Relaxed crystal structures

ErAsTe (Pnma), relaxed in r2SCAN+rVV10:
{"group": "Pnma", "cell": {"a": 7.443, "b": 4.011, "c": 9.781}, "sites": [["Er", "4c", 0.2322, 0.25, 0.1585], ["As", "4c", 0.0977, 0.25, 0.4603], ["Te", "4c", 0.0836, 0.25, 0.8513]]}

K5CuAs2 (P63/mmc), relaxed in r2SCAN+rVV10:
{"group": "P6_3/mmc", "cell": {"a": 5.686, "c": 18.625}, "sites": [["K", "2c", "1/3", "2/3", 0.25], ["K", "4e", 0, 0, 0.1472], ["K", "4f", "1/3", "2/3", 0.05], ["Cu", "2d", "1/3", "2/3", 0.75], ["As", "4f", "1/3", "2/3", 0.6266]]}

ErAsSe (P4/nmm), relaxed in r2SCAN+rVV10:
{"group": "P4/nmm", "origin": 2, "cell": {"a": 3.85, "c": 8.618}, "sites": [["As", "2a", 0.75, 0.25, 0], ["Er", "2c", 0.25, 0.25, 0.2776], ["Se", "2c", 0.25, 0.25, 0.6247]]}

Ge3As2Te6 (R-3m), relaxed in r2SCAN+rVV10:
{"group": "R-3m", "cell": {"a": 4.131, "c": 60.477}, "sites": [["Ge", "3a", 0, 0, 0], ["Ge", "6c", 0, 0, 0.2754], ["As", "6c", 0, 0, 0.4499], ["Te", "6c", 0, 0, 0.086], ["Te", "6c", 0, 0, 0.1914], ["Te", "6c", 0, 0, 0.362]]}

GeAsSe (P2221), relaxed in r2SCAN+rVV10:
{"group": "P222_1", "cell": {"a": 5.05, "b": 6.061, "c": 10.22}, "sites": [["Ge", "2a", 0.4607, 0, 0], ["Ge", "2c", 0, 0.0181, 0.25], ["As", "4e", 0.6698, 0.7565, 0.163], ["Se", "4e", 0.8233, 0.2681, 0.4035]]}
